Relaxed structures: amorphous Ga74Sn26 oxide

A learned potential made each cell by melting and quenching, and DFT then relaxed it at 0 K.

A cell of the glass, with its volume free (Ga28O62Sn10), relaxed in r2SCAN+rVV10:
100
Lattice="10.615 0 0 0 10.615 0 0 0 10.615" pbc="T T T"
O 0.201 1.763 0.135
O 10.12 9.13 0.214
O 5.26 10.305 0.183
O 6.985 5.814 0.281
O 0.949 6.309 0.677
O 3.195 1.629 0.813
Ga 5.019 8.555 0.786
O 9.869 3.924 0.932
O 4.288 6.704 1.166
O 6.373 2.485 1.319
Ga 4.548 2.904 1.322
O 7.868 10.576 1.418
O 3.283 8.995 1.565
Sn 2.428 7.096 1.78
Ga 10.108 5.464 1.906
Ga 10.009 8.597 1.921
Ga 10.437 2.185 1.953
Ga 7.281 6.441 2.008
O 9.074 7.027 1.974
O 6.425 8.164 1.992
O 0.712 0.404 2.275
Ga 2.479 1.333 2.576
Ga 7.378 3.382 2.588
O 2.87 5.261 2.696
O 5.989 5.262 2.742
O 0.954 7.924 2.847
O 8.887 2.237 2.942
O 1.347 2.811 2.882
O 8.407 4.906 2.926
O 4.046 2.403 3.085
Sn 7.225 9.718 3.115
O 5.254 10.348 3.283
Ga 4.487 5.951 3.403
Ga 3.735 9.326 3.385
O 9.345 9.485 3.426
O 0.309 5.28 3.601
O 3.636 7.556 3.844
O 2.574 0.012 4.003
Ga 0.663 10.299 4.086
Ga 5.393 1.401 4.197
O 6.5 2.954 4.2
Sn 2.006 4.211 4.179
O 7.45 8.164 4.537
O 7.282 0.524 4.588
Ga 0.742 7.002 4.595
Ga 8.705 1.76 4.762
Ga 8.824 5.155 4.756
O 4.199 4.92 5.015
Ga 9.234 8.541 5.148
O 10.334 0.905 5.154
O 0.56 8.784 5.22
O 9.639 6.701 5.345
Ga 5.867 4.215 5.393
O 7.133 5.557 5.498
O 8.916 3.497 5.599
O 1.843 5.864 5.568
O 1.893 2.994 5.737
O 4.593 1.495 5.798
Ga 6.831 7.329 6.094
Ga 3.415 6.21 6.487
O 5.083 6.956 6.582
O 6.094 9.29 6.563
Ga 3.234 0.908 6.719
O 8.962 9.439 6.738
O 1.623 0.054 6.895
O 8.363 1.382 6.87
Ga 10.374 0.736 7.035
O 6.149 3.305 7.006
Ga 7.387 10.445 7.087
Ga 7.999 3.164 7.271
O 2.949 7.874 7.513
Sn 1.694 3.602 7.603
O 3.339 4.779 7.746
O 7.633 7.338 7.825
O 0.096 2.411 7.922
Sn 4.853 8.493 7.898
Ga 1.673 9.157 8.016
O 4.077 10.343 8.029
O 3.102 2.207 8.274
O 0.405 7.831 8.35
O 8.673 4.431 8.426
Sn 4.839 3.535 8.569
O 10.296 10.368 8.635
O 5.845 5.262 8.732
Sn 9.087 8.652 8.763
O 0.727 4.646 9.041
O 7.488 10.015 8.99
Ga 7.65 5.885 9.074
O 5.414 1.8 9.436
Ga 0.337 6.401 9.531
O 8.154 2.162 9.562
Sn 9.842 3.207 9.658
O 5.102 7.739 9.692
O 2.102 10.026 9.738
Sn 3.746 0.613 9.808
O 9.166 6.822 9.772
Ga 0.436 0.005 10.357
Ga 5.178 5.812 10.416
Sn 6.992 0.854 10.508
O 4.282 4.123 10.541

A cell of the glass, with its volume free (Ga28O62Sn10), relaxed in r2SCAN+rVV10:
100
Lattice="10.5865 0 0 0 10.5865 0 0 0 10.5865" pbc="T T T"
O 7.533 2.286 0.041
Ga 7.789 0.397 0.105
O 7.782 4.947 0.082
Ga 1.137 6.433 0.094
O 4.098 8.596 0.186
O 1.921 9.864 0.229
Ga 5.929 3.185 0.309
O 9.685 0.284 0.399
O 6.996 7.261 0.542
O 10.092 6.59 0.888
Ga 1.335 3.142 1.188
O 9.988 3.067 1.279
O 5.412 4.595 1.385
O 2.365 6.949 1.419
O 5.021 2.079 1.51
Ga 6.816 5.78 1.695
Sn 3.009 8.891 1.843
O 7.601 0.409 1.987
Sn 9.785 1.259 2.241
O 2.569 4.088 2.248
Ga 5.78 0.722 2.487
Ga 9.778 5.867 2.503
O 4.847 9.722 2.529
O 1.184 1.769 2.572
O 8.199 4.894 2.587
Ga 4.396 3.575 2.698
Ga 2.915 5.977 2.933
O 6.459 6.687 3.33
O 1.755 9.283 3.342
O 3.776 7.733 3.508
O 9.746 10.278 3.531
O 9.499 7.354 3.614
O 10.375 4.566 3.741
Ga 5.578 8.318 3.67
O 8.817 2.007 3.832
O 4.254 5.096 3.847
Ga 0.08 8.719 3.819
O 4.012 2.202 3.928
Ga 2.17 2.251 4.078
O 1.604 6.639 4.126
Ga 8.022 0.156 4.295
O 6.3 0.863 4.28
Sn 8.458 3.905 4.341
O 7.233 9.025 4.282
O 6.408 3.73 4.388
Ga 8.04 7.428 4.814
Ga 5.729 5.549 4.928
Ga 0.94 5.192 5.039
Ga 2.53 8.246 4.992
O 2.098 3.785 5.206
Ga 5.737 2.263 5.289
O 1.626 0.961 5.351
O 7.825 5.658 5.417
O 5.556 7.421 5.554
O 0.637 8.96 5.693
O 3.668 9.664 5.748
O 8.845 0.269 6.043
Ga 0.128 0.175 6.086
O 9.221 3.542 6.218
O 0.011 5.881 6.414
O 8.881 7.988 6.416
O 4.425 2.043 6.54
Ga 3.312 3.734 6.648
O 4.905 4.758 6.554
Ga 5.056 8.788 6.626
O 2.379 7.302 6.664
Sn 2.975 0.666 6.889
O 6.953 2.245 6.921
Ga 8.931 5.269 7.081
O 6.317 10.047 7.062
Ga 8.834 2.079 7.385
Sn 0.383 7.603 7.481
O 2.243 2.43 7.567
Sn 8.219 9.459 7.579
O 10.522 1.165 7.714
O 2.468 4.864 7.942
O 1.868 10.019 8.108
Ga 5.733 4.744 8.23
O 7.444 5.302 8.157
Ga 3.241 6.6 8.226
Sn 5.968 1.139 8.333
O 4.318 8.387 8.283
O 10.051 9.182 8.534
O 4.098 0.478 8.622
O 8.082 0.677 8.659
O 9.765 6.326 8.653
O 7.388 7.999 8.714
O 9.679 3.412 8.774
Sn 1.148 3.499 8.784
O 5.411 3.083 9.115
O 4.846 6.12 9.15
O 1.73 7.328 9.166
Ga 3.197 9.563 9.411
Sn 0.503 0.179 9.508
Ga 8.198 6.465 9.634
Sn 5.749 8.117 9.831
O 6.222 10.234 10.026
O 1.335 1.992 10.165
Ga 8.897 3.538 10.468
O 1.277 4.58 10.466

A cell of the glass, with its volume free (Ga28O62Sn10), relaxed in r2SCAN+rVV10:
100
Lattice="10.616 0 0 0 10.616 0 0 0 10.616" pbc="T T T"
O 2.458 0.869 0.128
O 0.733 9.574 0.121
O 4.682 3.571 0.261
O 6.145 6.216 0.449
Sn 8.549 1.678 0.46
Sn 10.546 7.802 0.542
Ga 8.392 5.209 0.577
O 6.547 1.667 0.77
O 10.23 5.684 0.78
Ga 2.921 3.582 1.038
O 10.469 1.858 1.086
Sn 2.542 9.715 1.085
O 3.265 5.464 1.152
O 8.169 3.524 1.307
O 1.896 7.867 1.575
O 8.717 0.37 2.146
O 8.122 6.058 2.19
O 4.1 10.283 2.221
Ga 6.316 6.59 2.26
O 6.813 8.545 2.439
Sn 6.561 3.03 2.45
O 9.913 7.926 2.492
O 2.699 2.694 2.602
O 1.486 0.049 2.728
O 4.597 7.358 2.746
Ga 10.451 1.086 2.823
Sn 2.746 6.534 2.808
Ga 9.876 6.006 2.909
O 5.903 4.816 3.021
O 1.045 5.355 3.041
Ga 5.156 9.078 3.116
Sn 8.481 9.268 3.26
O 5.414 1.655 3.419
Ga 3.531 1.221 3.472
O 7.872 2.527 3.954
O 0.071 2.621 4
O 3.427 5.079 4.042
O 10.052 10.173 4.134
Sn 1.806 3.783 4.231
O 1.913 7.836 4.366
Ga 1.317 9.631 4.375
O 9.381 5.192 4.527
Ga 5.142 4.91 4.792
O 3.043 10.473 4.788
O 8.209 7.859 4.85
O 5.404 9.308 4.894
Ga 6.562 1.543 4.97
O 7.669 10.52 4.966
O 3.017 2.335 5.064
Ga 9.167 3.326 5.073
O 5.993 3.418 5.524
O 5.661 6.547 5.545
O 1.488 5.106 5.841
Ga 1.508 6.953 5.949
Ga 9.443 0.131 5.983
O 0.704 10.405 6.08
Ga 1.976 1.132 6.193
Sn 8.915 6.35 6.164
Sn 6.941 8.764 6.157
Ga 4.32 10.194 6.193
O 5.435 1.093 6.399
O 9.233 1.949 6.455
O 1.149 2.737 6.628
O 10.503 7.384 6.602
O 8.524 4.43 6.708
O 4.098 4.688 6.725
Ga 4.981 2.888 6.993
Ga 4.644 6.506 7.053
O 2.915 7.369 7.155
O 5.229 8.957 7.35
O 8.413 9.773 7.285
O 2.987 0.092 7.403
O 7.567 7.225 7.428
Sn 2.26 4.228 7.546
Ga 10.381 2.59 7.96
O 3.497 2.722 8.215
Ga 7.85 3.897 8.33
O 0.379 4.431 8.356
O 6.205 3.09 8.46
O 0.899 1.28 8.678
O 5.243 6.472 8.796
Ga 2.879 1.117 8.941
Ga 2.607 7.378 9.005
O 2.915 5.472 9.148
Ga 8.44 9.406 9.103
Ga 5.049 9.471 9.15
O 8.967 2.765 9.269
O 4.757 0.645 9.39
O 7.978 5.373 9.424
Ga 7.003 7.007 9.361
O 0.948 6.984 9.63
O 6.693 8.896 9.647
O 9.183 0.231 9.892
Ga 5.5 2.21 9.941
Ga 0.892 5.093 10.039
O 8.9 7.871 10.028
O 3.517 8.718 9.953
Ga 4.55 5.458 10.327
Ga 0.501 0.758 10.361
O 1.582 3.492 10.502

A cell of the glass, with its volume free (Ga28O62Sn10), relaxed in r2SCAN+rVV10:
100
Lattice="10.533 0 0 0 10.533 0 0 0 10.533" pbc="T T T"
O 10.185 4.404 0.004
O 9.383 6.935 0.042
Sn 5.663 9.032 0.064
Ga 7.798 1.407 0.179
Ga 7.615 6.48 0.412
O 9.508 1.597 0.91
Ga 5.149 4.558 0.925
Sn 2.456 9.78 0.863
O 6.882 10.436 0.996
O 1.44 0.982 1.115
O 4.176 2.743 1.114
O 3.631 5.702 1.228
O 4.374 10.427 1.283
O 1.583 3.779 1.354
O 9.552 9.227 1.366
O 6.88 2.51 1.586
O 6.58 7.74 1.625
Ga 10.143 5.014 1.827
O 8.316 5.465 1.876
O 1.871 8.264 1.958
Ga 10.221 0.359 2.062
Sn 5.333 1.397 2.28
O 5.865 4.898 2.597
Ga 2.617 6.55 2.594
Sn 7.802 9.214 2.551
Ga 2.791 3.274 2.672
Ga 7.608 3.946 2.695
O 0.656 6.279 2.668
O 9.559 3.524 2.892
Ga 0.305 8.129 3.13
O 8.558 0.449 3.166
O 0.624 10.087 3.37
Sn 5.696 6.69 3.526
O 3.925 7.496 3.536
O 4.287 2.516 3.638
O 2.762 4.885 3.64
O 9.053 8.156 3.727
O 1.762 2.211 3.86
O 6.135 0.557 3.954
O 6.458 8.588 4.043
Ga 0.035 2.766 4.235
O 3.472 10.347 4.194
O 7.068 3.251 4.406
O 7.378 6.088 4.592
Sn 7.82 1.413 4.829
Ga 1.738 9.885 4.786
O 1.214 8.148 4.908
Ga 5.106 9.706 4.901
Sn 3.317 1.687 5.217
O 9.689 1.658 5.333
O 0.419 4.199 5.327
Ga 2.167 4.809 5.344
O 4.866 5.628 5.283
Ga 8.313 7.557 5.306
Sn 6.584 4.724 5.881
O 9.741 6.625 6.006
O 1.92 0.586 6.199
O 4.832 0.795 6.223
Ga 3.937 6.917 6.313
O 4.978 8.423 6.258
O 2.726 3.286 6.432
O 2.216 6.264 6.433
Ga 9.706 4.876 6.5
O 7.73 8.721 6.644
O 8.221 3.872 6.735
Ga 0.662 7.726 6.701
O 7.524 0.999 6.835
O 10.405 9.672 6.947
O 5.735 3.697 7.418
O 6.753 6.163 7.401
Ga 8.681 10.124 7.488
O 2.303 8.609 7.59
Ga 1.362 3.138 7.714
Ga 6.332 7.99 7.727
Ga 4.829 0.476 8.001
Ga 7.179 2.571 7.951
O 0.258 4.605 7.959
Sn 1.405 10.422 8.07
O 4.357 6.684 8.197
O 10.371 7.487 8.394
O 0.442 1.673 8.497
Ga 5.589 5.251 8.639
O 5.646 9.549 8.626
O 3.174 0.76 8.892
Ga 2.876 7.53 8.995
O 5.614 1.729 9.16
O 8.697 10.034 9.309
O 8.258 2.485 9.358
Ga 10.477 5.899 9.359
O 2.143 3.214 9.465
O 6.793 7.67 9.63
Ga 3.949 2.41 9.723
O 4.259 4.311 9.669
O 1.774 6.259 9.758
O 1.074 9.476 9.883
Ga 9.807 8.684 9.961
O 6.517 5.111 10.292
O 3.707 8.483 10.367
Sn 0.456 2.5 10.491
Ga 2.549 4.809 10.522

A cell of the glass, with its volume free (Ga28O60Sn9), relaxed in r2SCAN+rVV10:
97
Lattice="10.544 0 0 0 10.544 0 0 0 10.544" pbc="T T T"
O 4.474 2.743 0.217
O 5.829 7.506 0.172
Ga 9.062 5.354 0.472
O 7.316 2.57 0.576
Ga 1.72 5.087 0.588
O 5.501 0.19 0.658
O 2.226 6.848 0.704
Sn 5.874 3.942 1.04
O 4.365 5.391 1.102
Sn 3.002 1.765 1.176
Ga 0.056 10.394 1.326
O 8.615 10.039 1.44
O 1.989 3.456 1.461
O 0.004 4.958 1.45
Ga 8.003 1.255 1.646
O 9.793 1.779 1.61
O 7.565 5.147 1.636
O 1.6 0.773 2.12
Ga 0.276 3.149 2.203
Ga 2.142 8.051 2.185
O 0.52 8.801 2.183
Ga 5.215 10.512 2.472
O 3.421 9.41 2.737
Ga 7.957 9.134 2.943
O 6.718 1.064 2.994
O 3.977 1.396 2.955
O 5.405 3.837 2.965
Ga 4.202 5.408 3.022
O 8.572 7.39 3.138
O 6.069 8.959 3.062
Ga 7.288 6.001 3.252
O 3.164 6.965 3.303
O 5.617 6.37 3.846
O 0.463 3.396 3.993
Sn 2.376 0.117 4.115
O 3.189 4.272 4.116
Ga 4.301 2.762 4.245
O 0.434 0.642 4.334
Sn 4.577 8.116 4.345
O 8.505 10.106 4.383
Ga 9.595 6.831 4.608
O 8.469 2.485 4.654
Ga 7.274 1.073 4.798
O 8.305 5.475 4.753
O 0.794 6.255 4.772
Ga 1.567 4.539 4.938
O 1.364 9.014 5.117
O 4.171 9.995 5.083
Ga 10.239 2.063 5.227
O 2.743 1.823 5.325
O 5.69 2.33 5.348
Ga 10.105 9.838 5.391
Ga 8.424 3.975 5.754
O 3.557 7.195 6.008
O 9.604 8.055 5.997
O 5.822 8.206 6.031
O 10.157 3.647 6.337
Sn 1.6 7.389 6.344
O 6.838 0.277 6.405
O 9.674 0.74 6.563
O 4.937 4.859 6.686
Ga 5.243 9.903 6.73
O 1.98 4.881 6.753
Ga 5.657 3.153 6.99
Ga 5.278 6.679 6.976
Ga 2.548 1.535 7.171
O 7.47 3.752 7.264
O 10.303 6.082 7.517
O 1.465 10.535 7.482
O 3.991 0.253 7.807
O 7.096 6.737 7.805
O 3.805 2.872 7.893
Ga 3.437 4.757 7.959
Sn 9.006 7.467 7.973
Ga 7.729 10.541 8.003
Sn 0.425 4.262 8.098
O 1.02 2.335 8.18
O 1.601 7.901 8.244
O 9.113 9.357 8.335
Ga 10.447 0.727 8.361
O 6.169 1.981 8.484
O 6.227 9.538 8.532
O 4.337 6.262 8.707
O 8.722 1.275 8.99
Sn 2.219 9.621 9.09
Ga 4.534 1.574 9.222
Sn 7.781 3.024 9.165
O 1.974 4.761 9.342
O 9.448 4.114 9.564
Ga 6.791 6.428 9.597
O 6.527 4.607 9.755
O 2.96 0.851 9.974
O 8.625 6.812 9.979
O 0.523 10.332 10.021
O 3.675 8.736 10.118
Ga 5.493 9.263 10.166
Ga 3.971 6.865 10.445

A cell of the glass, with its volume free (Ga28O62Sn10), relaxed in r2SCAN+rVV10:
100
Lattice="10.6524 0 0 0 10.6524 0 0 0 10.6524" pbc="T T T"
O 1.169 8.706 0.246
Ga 2.196 4.617 0.373
O 5.777 6.159 0.382
O 9.198 9.342 0.369
O 7.679 0.988 0.451
Ga 10.023 5.302 0.565
Ga 3.896 0.313 0.846
O 9.311 3.526 0.846
O 5.006 1.778 0.945
Ga 5.018 7.91 0.884
Ga 5.136 4.556 1.14
Ga 1.047 1.629 1.263
O 2.259 0.209 1.567
O 5.119 9.807 1.554
O 6.614 3.575 1.724
O 0.922 5.138 1.723
O 3.328 7.509 1.684
Ga 6.636 1.724 1.803
O 8.779 5.957 1.819
Ga 1.956 8.979 1.893
O 3.471 4.551 1.967
Ga 9.601 9.787 2.15
O 10.289 0.809 2.43
Ga 8.237 4.178 2.412
O 5.933 7.701 2.741
O 1.39 2.656 2.814
O 0.314 8.692 2.862
O 8.111 9.09 3.045
Ga 6.16 9.627 3.122
Sn 7.922 7.094 3.254
O 6.799 0.792 3.363
Sn 1.882 4.551 3.394
Ga 3.761 7.437 3.502
O 2.927 9.127 3.485
O 8.722 2.809 3.615
O 7.247 5.258 3.669
O 2.064 6.522 4.043
Sn 10.643 1.988 4.122
O 9.77 6.495 4.431
Ga 7.83 1.57 4.736
Sn 0.643 7.842 4.68
O 5.136 9.586 4.691
O 3.958 1.57 4.85
O 0.367 3.91 4.89
Sn 3.188 10.395 4.974
O 1.346 0.778 5.072
O 2.951 4.197 5.103
O 4.608 6.938 5.052
O 9.467 0.962 5.42
O 7.266 7.281 5.369
Ga 7.137 5.414 5.484
Ga 9.838 5.139 5.845
Ga 4.214 5.351 5.813
O 1.847 9 5.844
O 5.732 4.36 5.896
Ga 5.76 8.363 5.901
O 9.975 8.916 5.858
O 8.277 4.155 6.233
O 7.298 9.585 6.324
Ga 0.399 10.387 6.291
O 6.979 1.758 6.357
Ga 3.757 1.925 6.614
Ga 1.901 4.238 6.715
Ga 8.511 8.198 6.745
O 3.699 0.04 6.981
O 0.611 5.444 7.025
O 9.028 6.463 7.11
Ga 6.749 3.438 7.268
Ga 7.442 0.347 7.432
O 2.159 2.579 7.449
O 3.369 5.285 7.437
O 5.179 8.117 7.605
O 4.943 2.74 7.738
O 0.789 0.161 8.07
O 6.211 5.56 8.276
Ga 10.312 6.283 8.479
Sn 4.384 9.66 8.528
O 10.169 2.996 8.631
O 0.62 7.958 8.577
O 8.244 8.428 8.645
O 8.752 0.317 8.783
O 6.138 0.131 8.851
Ga 1.058 2.008 8.895
Ga 4.477 5.283 8.914
O 7.179 2.797 9.038
Sn 7.187 6.822 9.493
Sn 10.581 9.665 9.541
O 3.73 0.651 9.647
Sn 5.303 2.038 9.57
O 8.903 5.888 9.763
Sn 8.939 2.203 9.95
Ga 2.035 7.401 9.857
O 0.739 5.699 9.962
O 3.675 8.512 9.959
Ga 7.623 9.905 10.048
O 4.625 3.851 10.117
O 3.171 5.935 10.066
O 0.079 0.967 10.395
O 6.483 8.478 10.446
O 1.817 2.823 10.559
